Relaxed surfaces of TlBiO3 (R-3)

Miller indices refer to the conventional cell with roughly a = 5.7 Å, c = 18.8 Å. A slab's termination, or an adsorbate's site, needn't be the most stable one. Unless it was free, the lattice is the bulk crystal's, which may come from another functional.

A (0001) slab (4 Bi, 12 O and 4 Tl atoms), relaxed in r2SCAN:
20
Lattice="5.6434 0 0 -2.8217 4.8873 0 0 0 26.6082" pbc="T T F"
Tl 0 0 7.248
O 2.12 0.002 8.639
O 4.582 1.835 8.639
O 1.764 3.051 8.639
Bi 2.822 1.629 9.811
Bi 0 3.258 9.801
O 1.065 1.85 10.98
O -1.752 3.04 10.98
O 0.687 4.885 10.98
Tl 0 0 12.38
Tl 0 3.258 14.228
O 1.752 0.218 15.628
O 4.578 1.409 15.628
O 2.134 3.261 15.628
Bi 0 0 16.807
Bi 2.822 1.629 16.797
O 3.88 0.208 17.97
O 1.062 1.424 17.97
O 3.524 3.256 17.97
Tl 0 3.258 19.361

A (0001) slab (6 Bi, 18 O and 6 Tl atoms), relaxed in r2SCAN with the first 12 atoms held:
30
Lattice="5.6434 0 0 -2.8217 4.8873 0 0 0 33.6052" pbc="T T F"
Tl 0 0 12.381
Tl 0 3.258 14.227
O 1.752 0.216 15.629
O 4.581 1.409 15.629
O 2.133 3.263 15.629
Bi 0 0 16.813
Bi 2.822 1.629 16.793
O 3.884 0.22 17.977
O 1.07 1.413 17.977
O 3.511 3.254 17.977
Tl 0 3.258 19.378
Tl 2.822 1.629 21.224
Tl 0 0 7.248
O 2.12 0.002 8.639
O 4.582 1.835 8.639
O 1.764 3.051 8.639
Bi 2.822 1.629 9.811
Bi 0 3.258 9.801
O 1.065 1.85 10.98
O -1.752 3.04 10.98
O 0.687 4.885 10.98
O -0.687 1.631 22.625
O 1.752 3.476 22.625
O -1.065 4.667 22.625
Bi 0 0 23.794
Bi 0 3.258 23.804
O 0.702 1.627 24.967
O -1.764 3.466 24.967
O 1.062 4.682 24.967
Tl 2.822 1.629 26.358
